Relaxed point defects in Rb2MgSiTe4 (I-42m)

Each is one defect in a periodic cell, named by the atoms that it adds and removes. Nearby atoms may have rearranged, and its site needn't be the most stable one. Unless it was free, the lattice is the bulk crystal's, which may come from another functional.

One Te vacancy (Mg6Rb12Si6Te23, charge +2), relaxed in r2SCAN+rVV10:
47
Lattice="4.3874 4.3874 10.6934 -4.3874 -4.3874 10.6934 8.7749 -8.7749 0" pbc="T T T"
Te 5.837 -5.805 1.51
Te 2.98 -2.941 1.509
Mg 4.402 -4.379 3.471
Si 8.416 -9.129 4.086
Te 7.34 -7.313 5.3
Te 1.454 -1.442 5.295
Te 2.993 -5.779 5.484
Te 5.811 -2.967 5.457
Si 4.409 -4.368 7.041
Rb 4.318 -8.779 7.114
Rb -0.002 -4.466 7.117
Rb 8.814 -4.22 7.13
Rb 4.558 0.037 7.119
Mg 0.177 0.173 7.293
Te 5.814 -5.797 8.611
Te 2.982 -2.96 8.611
Te 7.497 -10.043 9.149
Te 1.445 -7.336 9.053
Te 7.417 -1.361 9.059
Te 1.568 1.556 9.305
Mg 12.391 -5.156 10.208
Si 0.045 -8.736 10.637
Rb 4.443 -8.67 10.63
Mg 4.362 -4.413 10.616
Rb 0.104 -4.334 10.619
Rb 8.573 -4.323 10.69
Rb 4.458 -0.205 10.693
Si 0.075 0.071 10.83
Te 7.369 -7.345 12.366
Te 1.434 -1.411 12.365
Te 2.966 -5.811 12.623
Te 5.768 -3.013 12.621
Te 11.731 -5.806 12.854
Rb 4.381 -8.785 14.208
Rb -0.015 -4.393 14.216
Si 4.368 -4.407 14.208
Rb 8.716 -4.284 14.26
Rb 4.489 -0.057 14.25
Mg 0.032 0.026 14.335
Te 5.801 -5.81 15.776
Te 2.975 -2.972 15.782
Te -1.41 -1.414 16.287
Te 1.435 1.433 16.298
Mg 4.427 -4.355 17.751
Si 0.021 0.019 17.849
Te 7.368 -7.334 19.434
Te 1.437 -1.413 19.436

One Te vacancy (Mg6Rb12Si6Te23, charge -2), relaxed in r2SCAN+rVV10:
47
Lattice="4.3874 4.3874 10.6934 -4.3874 -4.3874 10.6934 8.7749 -8.7749 0" pbc="T T T"
Si 4.406 -4.37 0.069
Te 5.806 -5.779 1.689
Te 3.005 -2.972 1.699
Si 9.115 -8.423 3.467
Mg 4.403 -4.383 3.678
Te 7.354 -7.355 5.187
Te 1.413 -1.409 5.182
Te 2.976 -5.79 5.645
Te 5.82 -2.96 5.649
Rb 4.458 -8.844 7.112
Mg 8.772 -8.771 7.085
Rb 8.883 -4.466 7.105
Rb -0.066 -4.312 7.113
Rb 4.311 0.112 7.098
Si 4.401 -4.381 7.209
Te 5.824 -5.791 8.792
Te 2.996 -2.952 8.79
Te 1.422 -7.377 9.134
Te -1.404 -1.408 9.143
Te 1.439 1.434 9.093
Te 7.374 -1.402 9.186
Mg 4.006 3.995 10.242
Rb 4.361 -8.8 10.685
Rb -0.004 -4.417 10.673
Rb 8.832 -4.337 10.718
Si 0.024 0.025 10.679
Rb 4.435 0.054 10.73
Mg 4.416 -4.365 10.754
Te 7.348 -7.337 12.218
Te 1.43 -1.431 12.218
Te 2.985 -5.791 12.715
Te 11.896 -5.642 12.659
Te 5.812 -2.961 12.748
Rb 4.356 -8.836 14.224
Mg 8.717 -8.83 14.231
Rb -0.075 -4.414 14.217
Rb 8.875 -4.477 14.256
Si 4.391 -4.385 14.308
Rb 4.307 0.094 14.256
Te 7.104 -10.441 15.718
Te 5.801 -5.813 15.875
Te 2.962 -2.972 15.872
Te 1.365 1.366 16.118
Si -0.158 -0.176 17.705
Mg 4.368 -4.405 17.864
Te 7.244 -7.168 19.513
Te 1.629 -1.548 19.537

One Te vacancy (Mg6Rb12Si6Te23, charge +1, atomic moments summing to 0.5 μB), relaxed in r2SCAN+rVV10:
47
Lattice="4.3874 4.3874 10.6934 -4.3874 -4.3874 10.6934 8.7749 -8.7749 0" pbc="T T T"
Te 5.831 -5.799 1.541
Te 2.982 -2.951 1.536
Mg 4.405 -4.373 3.517
Si 0.022 0.017 3.734
Te 7.364 -7.321 5.255
Te 1.451 -1.423 5.255
Te 2.992 -5.778 5.516
Te 5.808 -2.965 5.505
Rb 4.361 -8.774 7.124
Rb 0.006 -4.424 7.127
Si 4.405 -4.372 7.088
Rb 8.78 -4.322 7.126
Rb 4.457 -0.003 7.119
Mg 0.078 0.074 7.191
Te 5.807 -5.789 8.676
Te 2.986 -2.971 8.674
Te 1.424 -7.355 9.061
Te 7.394 -1.38 9.085
Te 7.449 -10.096 9.17
Te 10.277 -7.27 9.23
Mg 3.586 3.586 10.198
Rb 0.075 -4.366 10.644
Si 0.031 -8.751 10.66
Rb 4.412 -8.699 10.654
Mg 4.374 -4.401 10.67
Rb 8.612 -4.343 10.716
Rb 4.438 -0.169 10.721
Si 0.052 0.049 10.796
Te 7.371 -7.348 12.348
Te 1.429 -1.409 12.347
Te 2.963 -5.803 12.667
Te 5.786 -2.995 12.668
Te 3.012 3.012 12.817
Rb 4.39 -8.827 14.235
Rb -0.06 -4.382 14.236
Si 4.379 -4.4 14.241
Rb 8.78 -4.323 14.282
Mg 0.049 0.045 14.327
Rb 4.456 0.004 14.271
Te 5.809 -5.81 15.802
Te 2.969 -2.97 15.802
Te 7.362 -10.182 16.25
Te 1.45 1.446 16.299
Mg 4.398 -4.38 17.769
Si 0.017 0.014 17.813
Te 7.359 -7.349 19.395
Te 1.424 -1.423 19.397

One Te vacancy (Mg6Rb12Si6Te23, charge -1, atomic moments summing to 0.5 μB), relaxed in r2SCAN+rVV10:
47
Lattice="4.3874 4.3874 10.6934 -4.3874 -4.3874 10.6934 8.7749 -8.7749 0" pbc="T T T"
Si 4.404 -4.377 0.033
Te 5.809 -5.792 1.64
Te 2.986 -2.974 1.639
Si 9.121 -8.422 3.491
Mg 4.4 -4.38 3.627
Te 7.379 -7.344 5.199
Te 1.425 -1.397 5.193
Te 2.98 -5.793 5.605
Te 5.801 -2.963 5.604
Rb 4.449 -8.797 7.111
Rb 8.785 -4.442 7.127
Rb -0.016 -4.326 7.111
Mg 0.017 0.016 7.103
Rb 4.342 -0.001 7.114
Si 4.396 -4.385 7.182
Te 5.794 -5.807 8.782
Te 2.978 -2.979 8.779
Te 1.414 -7.378 9.105
Te -1.39 -1.393 9.143
Te 7.368 -1.393 9.145
Te 1.449 1.45 9.141
Mg 3.827 3.826 10.238
Rb 4.358 -8.798 10.666
Rb -0.02 -4.42 10.654
Rb 8.756 -4.357 10.73
Si 0.021 0.017 10.712
Rb 4.43 -0.025 10.733
Mg 4.388 -4.389 10.754
Te 7.338 -7.363 12.267
Te 1.412 -1.448 12.264
Te 2.968 -5.805 12.728
Te 5.796 -2.971 12.731
Te 3.131 3.129 12.74
Rb 4.422 -8.881 14.24
Rb -0.111 -4.348 14.233
Mg 0.005 -0.002 14.249
Si 4.385 -4.394 14.3
Rb 8.851 -4.412 14.271
Rb 4.37 0.075 14.262
Te 5.804 -5.824 15.86
Te 2.955 -2.969 15.854
Te 7.28 -10.266 16.058
Te 1.446 1.444 16.131
Si -0.019 -0.028 17.714
Mg 4.372 -4.401 17.825
Te 7.278 -7.292 19.383
Te 1.483 -1.51 19.391

One Mg vacancy (Mg5Rb12Si6Te24, charge -2), loosely relaxed in r2SCAN+rVV10:
47
Lattice="4.3874 4.3874 10.6934 -4.3874 -4.3874 10.6934 8.7749 -8.7749 0" pbc="T T T"
Si 4.39 -4.384 0.119
Te 5.791 -5.792 1.722
Te 2.984 -2.978 1.718
Si 8.775 -8.77 3.539
Mg 4.383 -4.388 3.674
Te 7.341 -7.328 5.136
Te 1.434 -1.44 5.134
Te 2.963 -5.799 5.629
Te 5.807 -2.975 5.62
Mg 8.774 -8.773 7.024
Rb 4.454 -8.772 7.102
Rb 8.767 -4.44 7.111
Rb 0.007 -4.324 7.109
Rb 4.335 -0.003 7.103
Si 4.388 -4.386 7.203
Te 5.806 -5.805 8.773
Te 2.973 -2.965 8.772
Te 7.367 -10.175 9.001
Te 1.407 1.406 8.994
Te 1.417 -7.372 9.227
Te 7.356 -1.397 9.237
Si 0.003 0.002 10.573
Rb 4.363 -9.136 10.681
Rb -0.367 -4.412 10.673
Mg 4.384 -4.39 10.73
Rb 9.152 -4.359 10.673
Rb 4.41 0.371 10.683
Te 7.361 -7.345 12.129
Te 1.419 -1.425 12.131
Te 2.969 -5.794 12.688
Te 5.806 -2.982 12.675
Te -2.948 -2.951 12.804
Te 2.951 2.949 12.813
Mg -0.004 -0.003 14.142
Rb 4.351 -0.045 14.249
Rb 4.433 -8.726 14.251
Si 4.39 -4.384 14.28
Rb 8.733 -4.428 14.258
Rb 0.04 -4.338 14.259
Te 5.789 -5.788 15.907
Te 2.986 -2.985 15.907
Te 7.366 -10.181 16.11
Te 1.402 1.403 16.105
Si -0.001 0 17.742
Mg 4.386 -4.387 17.915
Te 7.333 -7.315 19.183
Te 1.445 -1.451 19.186

One Mg vacancy (Mg5Rb12Si6Te24, charge -1, atomic moments summing to 0.6 μB), relaxed in r2SCAN+rVV10:
47
Lattice="4.3874 4.3874 10.6934 -4.3874 -4.3874 10.6934 8.7749 -8.7749 0" pbc="T T T"
Si 4.39 -4.387 0.05
Te 5.8 -5.807 1.629
Te 2.979 -2.967 1.627
Mg 4.386 -4.389 3.595
Si 8.776 -8.771 3.686
Te 7.346 -7.333 5.214
Te 1.432 -1.434 5.214
Te 2.973 -5.791 5.579
Te 5.796 -2.976 5.567
Rb 4.383 -8.791 7.11
Mg 8.772 -8.776 7.15
Rb -0.014 -4.39 7.112
Rb 8.792 -4.383 7.114
Rb 4.398 0.02 7.111
Si 4.389 -4.383 7.154
Te 5.804 -5.806 8.723
Te 2.975 -2.958 8.723
Te 7.357 -10.191 9.102
Te 1.41 -7.38 9.15
Te 1.417 1.417 9.092
Te 7.363 -1.394 9.159
Rb 4.365 -8.916 10.672
Rb -0.121 -4.412 10.666
Mg 4.385 -4.387 10.7
Rb 8.899 -4.363 10.666
Si 0.002 0.002 10.653
Rb 4.408 0.151 10.672
Te 7.356 -7.348 12.224
Te 1.423 -1.421 12.226
Te 2.972 -5.797 12.672
Te 11.863 -5.67 12.685
Te -3.093 -3.105 12.67
Te 5.801 -2.976 12.663
Rb 4.422 -8.792 14.239
Rb -0.015 -4.363 14.247
Rb 8.786 -4.409 14.248
Mg -0.001 0.001 14.213
Rb 4.357 0.019 14.241
Si 4.389 -4.385 14.258
Te 5.793 -5.799 15.86
Te 2.985 -2.97 15.858
Te 7.36 -10.187 16.172
Te 1.415 1.413 16.167
Mg 4.385 -4.388 17.847
Si 0.003 0.003 17.816
Te 7.334 -7.323 19.248
Te 1.446 -1.443 19.251

One Si vacancy (Mg6Rb12Si5Te24, charge -4), relaxed in r2SCAN+rVV10:
47
Lattice="4.3874 4.3874 10.6934 -4.3874 -4.3874 10.6934 8.7749 -8.7749 0" pbc="T T T"
Si 4.386 -4.389 0.074
Mg -0.002 -0.003 0.3
Te 5.789 -5.8 1.666
Te 2.972 -2.982 1.66
Mg 4.379 -4.385 3.704
Te 7.113 -7.1 5.29
Te 1.663 -1.685 5.288
Te 2.966 -5.808 5.672
Te 5.798 -2.968 5.672
Mg 0.004 0 6.624
Rb 4.486 -8.734 7.121
Rb 8.727 -4.476 7.13
Rb 0.041 -4.301 7.127
Rb 4.3 -0.059 7.121
Si 4.386 -4.393 7.263
Te 10.139 -7.403 8.847
Te 7.41 -10.132 8.85
Te 5.778 -5.783 8.913
Te 2.997 -2.998 8.908
Te 1.404 -7.379 9.155
Te 7.361 -1.404 9.168
Si 0.005 0 10.487
Rb 4.435 -8.898 10.65
Rb 8.904 -4.436 10.649
Rb -0.126 -4.344 10.648
Rb 4.34 0.121 10.65
Mg 4.382 -4.393 10.864
Te 7.368 -7.364 12.139
Te 1.399 -1.425 12.144
Te 11.545 -6.002 12.409
Te -2.775 -2.777 12.407
Te 2.945 -5.818 12.823
Te 5.819 -2.965 12.818
Mg -0.011 -0.011 14.127
Rb 4.442 -8.975 14.235
Rb 8.984 -4.444 14.243
Rb -0.211 -4.334 14.242
Rb 4.33 0.193 14.232
Si 4.384 -4.391 14.349
Te 5.812 -5.816 15.905
Te 2.963 -2.96 15.904
Te 7.373 -10.167 16.205
Te 1.383 1.38 16.188
Si -0.003 -0.004 17.815
Mg 4.381 -4.394 17.869
Te 7.366 -7.36 19.365
Te 1.404 -1.421 19.367

One Si vacancy (Mg6Rb12Si5Te24, charge -3, atomic moments summing to 0.6 μB), relaxed in r2SCAN+rVV10:
47
Lattice="4.3874 4.3874 10.6934 -4.3874 -4.3874 10.6934 8.7749 -8.7749 0" pbc="T T T"
Si 4.387 -4.39 0.058
Mg -0.002 -0.001 0.191
Te 5.794 -5.797 1.645
Te 2.969 -2.988 1.639
Mg 4.377 -4.392 3.668
Te 7.176 -7.136 5.257
Te 1.597 -1.645 5.255
Te 2.975 -5.816 5.641
Te 5.791 -2.971 5.629
Mg 0.002 0 6.716
Rb 4.486 -8.741 7.119
Rb 8.733 -4.461 7.131
Rb 0.039 -4.315 7.13
Rb 4.304 -0.049 7.121
Si 4.386 -4.391 7.222
Te 7.407 -10.128 8.948
Te 5.779 -5.782 8.86
Te 2.992 -3.003 8.861
Te 1.367 1.365 8.95
Te 1.4 -7.371 9.145
Te 7.36 -1.407 9.157
Si 0.002 -0.001 10.584
Rb 4.406 -8.834 10.662
Rb -0.084 -4.367 10.662
Rb 8.859 -4.408 10.663
Rb 4.373 0.052 10.665
Mg 4.383 -4.394 10.828
Te 7.364 -7.355 12.198
Te 1.403 -1.431 12.202
Te 5.96 -11.555 12.401
Te 2.812 2.776 12.404
Te 2.946 -5.807 12.794
Te 5.819 -2.974 12.786
Rb 4.437 -8.922 14.239
Rb 8.956 -4.442 14.241
Rb -0.187 -4.334 14.239
Mg -0.009 -0.009 14.176
Rb 4.339 0.139 14.239
Si 4.385 -4.389 14.332
Te 5.812 -5.81 15.893
Te 2.96 -2.966 15.892
Te 7.361 -10.168 16.222
Te 1.395 1.392 16.208
Si 0.001 -0.005 17.812
Mg 4.381 -4.392 17.862
Te 7.367 -7.361 19.365
Te 1.401 -1.426 19.372

One interstitial Te atom (Mg6Rb12Si6Te25, charge -2), loosely relaxed in r2SCAN+rVV10:
49
Lattice="4.3874 4.3874 10.6934 -4.3874 -4.3874 10.6934 8.7749 -8.7749 0" pbc="T T T"
Te 6.074 -6.119 1.493
Te 2.195 -1.342 1.618
Te 3.247 -3.914 2.105
Si 0.133 -0.147 3.396
Mg 5.169 -5.183 4.071
Te 7.155 -7.184 5.114
Te 1.492 -1.484 5.53
Te 2.94 -5.76 5.747
Te 5.795 -2.949 5.666
Mg 8.691 -8.628 6.996
Rb 4.424 -8.698 7.123
Rb 8.711 -4.454 7.109
Rb -0.016 -4.253 7.181
Rb 4.311 0.052 7.178
Si 4.387 -4.333 7.273
Te 5.767 -5.776 8.866
Te 3.068 -2.885 8.896
Te 7.336 -10.041 9.004
Te 10.147 -7.282 9.011
Te 7.37 -1.46 9.117
Te 1.304 -7.355 9.27
Rb 4.351 -8.707 10.62
Si 8.749 -8.672 10.606
Rb 0.186 -4.108 10.594
Rb 8.705 -4.413 10.658
Mg 12.996 -4.365 10.674
Rb 4.498 0.266 10.738
Si 8.909 -0.283 10.755
Mg 4.387 -4.378 10.852
Te 7.282 -7.32 12.227
Te 1.449 -1.252 12.221
Te 5.834 -11.485 12.261
Te 11.432 -5.838 12.469
Te 2.893 -5.795 12.8
Te 5.739 -2.951 12.833
Rb 4.5 -8.789 14.208
Mg 8.756 -8.682 14.183
Rb 8.707 -4.478 14.248
Rb 4.325 0.209 14.307
Si 4.331 -4.387 14.359
Rb -0.016 -4.189 14.391
Te 5.762 -5.807 15.919
Te 2.988 -2.911 15.959
Te 7.307 -10.122 16.132
Te 10.142 -7.278 16.175
Si 8.697 -8.695 17.708
Mg 4.391 -4.373 17.903
Te 7.268 -7.298 19.274
Te 1.337 -1.272 19.293

One interstitial Te atom (Mg6Rb12Si6Te25, charge -1, atomic moments summing to 0.6 μB), relaxed in r2SCAN+rVV10:
49
Lattice="4.3874 4.3874 10.6934 -4.3874 -4.3874 10.6934 8.7749 -8.7749 0" pbc="T T T"
Te 6.096 -6.136 1.464
Te 2.233 -1.442 1.611
Te 3.273 -3.978 1.97
Si 8.659 -8.751 3.517
Mg 5.108 -5.089 3.948
Te 7.153 -7.175 5.149
Te 1.325 -1.268 5.381
Te 5.818 -2.957 5.615
Te 2.965 -5.771 5.684
Mg 8.618 -8.594 7.147
Rb 8.759 -4.412 7.134
Rb 0.001 -4.228 7.135
Rb 4.315 0.064 7.141
Rb 4.373 -8.742 7.155
Si 4.424 -4.363 7.213
Te 5.798 -5.796 8.815
Te 3.07 -2.9 8.788
Te 7.33 -10.095 9.134
Te 10.161 -7.294 9.1
Te 7.387 -1.484 9.053
Te 1.371 -7.382 9.211
Rb 0.243 -4.179 10.597
Rb 4.387 -8.72 10.674
Si 8.762 -8.691 10.688
Rb 8.684 -4.418 10.683
Mg 13.055 -4.438 10.682
Si 8.972 -0.329 10.652
Rb 4.502 0.216 10.724
Mg 4.385 -4.383 10.788
Te 7.296 -7.321 12.274
Te 1.465 -1.282 12.263
Te 5.683 -11.589 12.537
Te 11.462 -5.781 12.587
Te 2.891 -5.777 12.757
Te 5.72 -2.946 12.775
Mg 8.778 -8.686 14.22
Rb 4.468 -8.712 14.259
Si 4.33 -4.376 14.323
Rb 8.659 -4.437 14.274
Rb 4.378 0.214 14.284
Rb 0 -4.185 14.363
Te 5.759 -5.786 15.898
Te 2.991 -2.885 15.908
Te 7.321 -10.121 16.148
Te 10.154 -7.267 16.191
Si 8.724 -8.703 17.725
Mg 4.379 -4.344 17.858
Te 7.321 -7.327 19.342
Te 1.377 -1.293 19.297

One interstitial Rb atom (Mg6Rb13Si6Te24, charge +1), loosely relaxed in r2SCAN+rVV10:
49
Lattice="4.3874 4.3874 10.6934 -4.3874 -4.3874 10.6934 8.7749 -8.7749 0" pbc="T T T"
Rb 2.164 -1.401 1.14
Te 6.202 -6.172 1.43
Te 3.219 -4.155 2.124
Si 8.707 -8.58 3.547
Mg 5.07 -5.127 3.916
Te 1.363 -1.248 5.078
Te 7.251 -7.232 5.157
Te 5.825 -2.998 5.585
Te 2.975 -5.843 5.722
Mg 8.746 -8.68 7.15
Rb 8.742 -4.424 7.136
Rb 4.423 -8.71 7.152
Rb -0.05 -4.364 7.154
Si 4.453 -4.413 7.176
Rb 4.432 0.096 7.168
Te 3.066 -2.933 8.689
Te 5.845 -5.81 8.787
Te 7.366 -10.12 9.139
Te 7.392 -1.546 9.106
Te 1.458 1.424 9.127
Te 1.231 -7.379 9.336
Rb 0.398 -4.079 10.6
Mg 3.96 -12.594 10.708
Si 8.772 -8.695 10.709
Rb 4.38 -8.6 10.667
Rb 8.722 -4.452 10.675
Mg 4.391 -4.427 10.747
Rb 4.449 -0.142 10.722
Si 8.901 -0.387 10.778
Te 7.319 -7.293 12.264
Te 1.422 -1.266 12.346
Te 11.82 -5.712 12.637
Te 5.735 -11.46 12.716
Te 2.85 -5.791 12.731
Te 5.725 -3.053 12.761
Rb 8.721 -4.466 14.237
Mg 8.708 -8.655 14.269
Rb 4.426 -8.616 14.286
Si 4.311 -4.427 14.323
Rb 0.036 -4.195 14.357
Rb 4.305 0 14.354
Te 5.769 -5.794 15.895
Te 2.976 -2.97 15.948
Te 7.303 -10.097 16.205
Te 10.172 -7.254 16.202
Si 8.64 -8.58 17.722
Mg 4.41 -4.415 17.91
Te 7.167 -7.126 19.19
Te 1.175 -1.127 19.408

One interstitial Rb atom (Mg6Rb13Si6Te24, charge +2, atomic moments summing to 0.6 μB), relaxed in r2SCAN+rVV10:
49
Lattice="4.3874 4.3874 10.6934 -4.3874 -4.3874 10.6934 8.7749 -8.7749 0" pbc="T T T"
Rb 2.37 -1.586 1.243
Te 6.201 -6.169 1.457
Te 2.969 -4.591 2.177
Si 8.751 -8.599 3.499
Mg 5.082 -5.28 3.962
Te 1.403 -1.256 5.044
Te 7.295 -7.241 5.114
Te 5.749 -3.009 5.456
Te 2.932 -5.912 5.771
Mg 8.772 -8.696 7.114
Si 4.415 -4.393 7.122
Rb 8.723 -4.391 7.089
Rb 4.424 0.094 7.129
Rb 4.483 -8.728 7.155
Rb -0.038 -4.31 7.167
Te 3.025 -2.889 8.62
Te 5.825 -5.772 8.737
Te 7.349 -10.07 9.12
Te 10.215 -7.323 9.081
Te 7.349 -1.6 9.08
Te 1.065 -7.334 9.57
Rb 4.355 -8.567 10.647
Rb 8.79 -4.469 10.643
Mg 4.38 -4.332 10.614
Rb 0.345 -3.957 10.609
Mg 4.103 -12.701 10.659
Si 8.758 -8.645 10.684
Rb 4.37 -0.065 10.652
Si 8.821 -0.514 10.812
Te 7.301 -7.257 12.243
Te 1.415 -1.197 12.331
Te 3.077 3.05 12.601
Te 5.792 -11.516 12.652
Te 2.964 -5.644 12.736
Te 5.746 -3.036 12.744
Rb 4.462 -8.594 14.248
Rb 8.754 -4.532 14.23
Mg 8.677 -8.626 14.272
Rb 0.096 -4.058 14.349
Rb 4.156 0.056 14.383
Si 4.337 -4.347 14.453
Te 5.79 -5.734 15.972
Te 2.997 -2.907 16.042
Te 7.305 -10.082 16.229
Te 10.156 -7.264 16.231
Si 8.663 -8.608 17.769
Mg 4.423 -4.355 18.01
Te 7.199 -7.15 19.243
Te 1.248 -1.179 19.424

One interstitial Mg atom (Mg7Rb12Si6Te24, charge +2), relaxed in r2SCAN+rVV10:
49
Lattice="4.3874 4.3874 10.6934 -4.3874 -4.3874 10.6934 8.7749 -8.7749 0" pbc="T T T"
Mg 7.694 -7.66 0.658
Mg 1.181 -1.145 0.673
Te 5.794 -5.771 1.6
Te 3.074 -3.041 1.603
Mg 4.429 -4.415 3.713
Si 0.047 -0.008 3.703
Te 7.396 -7.356 5.19
Te 1.472 -1.447 5.183
Te 2.995 -5.827 5.584
Te 5.854 -2.981 5.573
Rb 4.455 -8.795 7.145
Si 4.434 -4.407 7.13
Rb 4.429 -0.022 7.144
Rb 0.04 -4.394 7.152
Rb 8.823 -4.414 7.15
Mg 0.045 -0.024 7.232
Te 5.849 -5.814 8.696
Te 3.03 -2.984 8.687
Te 1.468 -7.378 9.06
Te 7.4 -1.438 9.071
Te -1.366 -1.431 9.222
Te 1.465 1.383 9.21
Rb 4.496 -8.551 10.692
Rb 8.593 -4.467 10.681
Rb 0.284 -4.356 10.683
Mg 4.433 -4.401 10.699
Rb 4.379 -0.242 10.69
Si 0.05 -0.019 10.795
Te 7.428 -7.39 12.4
Te 1.451 -1.425 12.397
Te 3.027 -5.812 12.695
Te -2.954 -3.018 12.665
Te 5.844 -2.997 12.691
Te 3.053 2.995 12.672
Rb 4.461 -8.763 14.297
Rb 0.079 -4.383 14.303
Si 4.438 -4.406 14.272
Rb 8.797 -4.429 14.303
Rb 4.412 -0.046 14.295
Mg 0.05 -0.024 14.393
Te 5.856 -5.827 15.838
Te 3.02 -2.985 15.836
Te -1.365 -1.43 16.376
Te 1.464 1.392 16.367
Mg 4.432 -4.41 17.769
Si 0.052 -0.017 17.941
Te 7.339 -7.296 19.377
Te 1.533 -1.509 19.39
Si 4.435 -4.404 21.243

One interstitial Mg atom (Mg7Rb12Si6Te24, charge +1, atomic moments summing to 0.5 μB), loosely relaxed in r2SCAN+rVV10:
49
Lattice="4.3874 4.3874 10.6934 -4.3874 -4.3874 10.6934 8.7749 -8.7749 0" pbc="T T T"
Mg 7.699 -7.663 0.734
Mg 1.169 -1.151 0.737
Te 3.011 -2.971 1.647
Te 5.864 -5.84 1.651
Mg 4.433 -4.406 3.624
Si 0.05 -0.014 3.752
Te 7.395 -7.363 5.256
Te 1.472 -1.444 5.259
Te 3.019 -5.811 5.535
Te 5.852 -2.991 5.522
Rb 4.428 -8.797 7.139
Rb 0.05 -4.416 7.145
Si 4.441 -4.402 7.101
Rb 8.826 -4.383 7.144
Rb 4.452 -0.019 7.14
Mg 0.044 -0.017 7.257
Te 5.84 -5.82 8.683
Te 3.018 -3.006 8.68
Te 1.499 -7.343 8.945
Te 7.377 -1.468 8.959
Te -1.373 -1.43 9.238
Te 1.467 1.392 9.233
Rb 4.453 -8.557 10.682
Rb 0.277 -4.392 10.672
Mg 4.434 -4.406 10.689
Rb 8.602 -4.422 10.675
Rb 4.421 -0.244 10.685
Si 0.048 -0.018 10.803
Te 7.418 -7.386 12.403
Te 1.453 -1.424 12.404
Te 3.023 -5.817 12.685
Te -2.944 -3.017 12.7
Te 5.845 -2.994 12.683
Te 3.04 2.985 12.714
Rb 4.43 -8.788 14.29
Rb 0.058 -4.414 14.301
Si 4.436 -4.407 14.255
Rb 8.813 -4.391 14.299
Rb 4.446 -0.025 14.291
Mg 0.044 -0.021 14.396
Te 5.863 -5.829 15.804
Te 3.014 -2.981 15.802
Te -1.365 -1.427 16.385
Te 1.456 1.388 16.378
Mg 4.434 -4.409 17.752
Si 0.047 -0.019 17.968
Te 7.346 -7.309 19.424
Te 1.525 -1.498 19.428
Si 4.441 -4.403 21.191

Te in place of one Rb atom (Mg6Rb11Si6Te25, charge +1), relaxed in r2SCAN+rVV10:
48
Lattice="4.3874 4.3874 10.6934 -4.3874 -4.3874 10.6934 8.7749 -8.7749 0" pbc="T T T"
Te 6.075 -5.479 1.308
Te 2.981 -2.953 1.527
Mg 4.48 -4.31 3.49
Si 8.721 -8.804 3.588
Te 1.397 -1.474 5.11
Te 7.284 -7.489 5.233
Te 3.065 -5.767 5.45
Te 5.853 -2.905 5.484
Rb -0.041 -4.374 7.012
Si 4.445 -4.345 7.041
Mg -0.011 -0.113 7.138
Rb 4.43 -0.021 7.093
Rb 8.802 -4.383 7.285
Rb 4.352 -8.742 7.531
Te 5.86 -5.733 8.626
Te 2.972 -2.951 8.606
Te 1.299 -7.205 8.872
Te 7.269 -10.236 9.117
Te 7.392 -1.396 9.112
Te 1.364 1.366 9.098
Si 0.009 -8.589 10.513
Mg 4.524 -4.253 10.506
Rb -0.043 -4.358 10.609
Si -0.05 -0.077 10.609
Rb 4.354 0.024 10.663
Mg 4.384 4.378 10.685
Rb 8.891 -4.342 10.771
Te 4.332 -8.318 11.554
Te 7.259 -7.383 12.158
Te 1.347 -1.411 12.275
Te 3.133 -5.89 12.454
Te 5.904 -3.035 12.632
Te 5.708 -11.736 12.693
Te 11.712 -5.807 12.673
Si 4.602 -4.529 14.212
Rb -0.098 -4.43 14.186
Rb 4.384 -0.047 14.196
Mg 8.646 -8.852 14.271
Rb 8.807 -4.446 14.407
Rb 4.402 -9.01 14.734
Te 2.985 -3.15 15.575
Te 5.888 -5.924 15.858
Te 10.093 -7.41 16.206
Te -1.424 -1.515 16.289
Mg 4.343 -4.435 17.714
Si -0.037 -0.042 17.829
Te 7.35 -7.402 19.41
Te 1.408 -1.441 19.386

Te in place of one Rb atom (Mg6Rb11Si6Te25, charge +3), loosely relaxed in r2SCAN+rVV10:
48
Lattice="4.3874 4.3874 10.6934 -4.3874 -4.3874 10.6934 8.7749 -8.7749 0" pbc="T T T"
Te 6.035 -5.835 1.632
Te 3.131 -3.053 1.691
Mg 4.471 -4.608 3.625
Si -0.029 -0.064 3.586
Te 7.331 -7.356 5.132
Te 1.303 -1.493 5.227
Te 2.771 -5.906 5.525
Te 5.736 -3.204 5.823
Rb 4.389 -8.839 7.032
Mg 8.625 -8.803 7.122
Rb -0.185 -4.464 7.057
Si 3.954 -4.406 7.107
Rb 8.913 -4.431 7.092
Rb 4.399 -0.051 7.165
Te 5.7 -5.678 8.671
Te 2.689 -2.926 8.712
Te 1.367 1.362 9.041
Te 7.525 -1.311 9.134
Te 1.659 -7.44 9.234
Te 6.967 -9.962 9.284
Si 8.73 -8.731 10.619
Te 4.724 -7.63 10.604
Rb 8.977 -4.296 10.644
Mg 4.376 -13.102 10.684
Rb -0.213 -4.414 10.654
Mg 4.334 -3.957 10.661
Rb 4.446 0.174 10.701
Si 0.183 -8.831 10.828
Te 7.298 -7.269 12.189
Te 1.32 -1.397 12.186
Te 3.157 -5.817 12.532
Te 5.952 -2.94 12.631
Te 2.977 2.944 12.644
Te -2.961 -3.08 12.728
Rb 4.46 -8.92 14.189
Si 4.641 -4.445 14.211
Rb 8.883 -4.401 14.224
Rb 4.311 -0.022 14.205
Rb -0.077 -4.539 14.308
Mg -0.048 -0.205 14.305
Te 3.034 -3.189 15.705
Te 5.952 -5.927 15.77
Te 1.35 1.339 16.133
Te -1.418 -1.544 16.268
Mg 4.577 -4.493 17.757
Si -0.025 -0.037 17.79
Te 7.405 -7.33 19.352
Te 1.38 -1.443 19.381
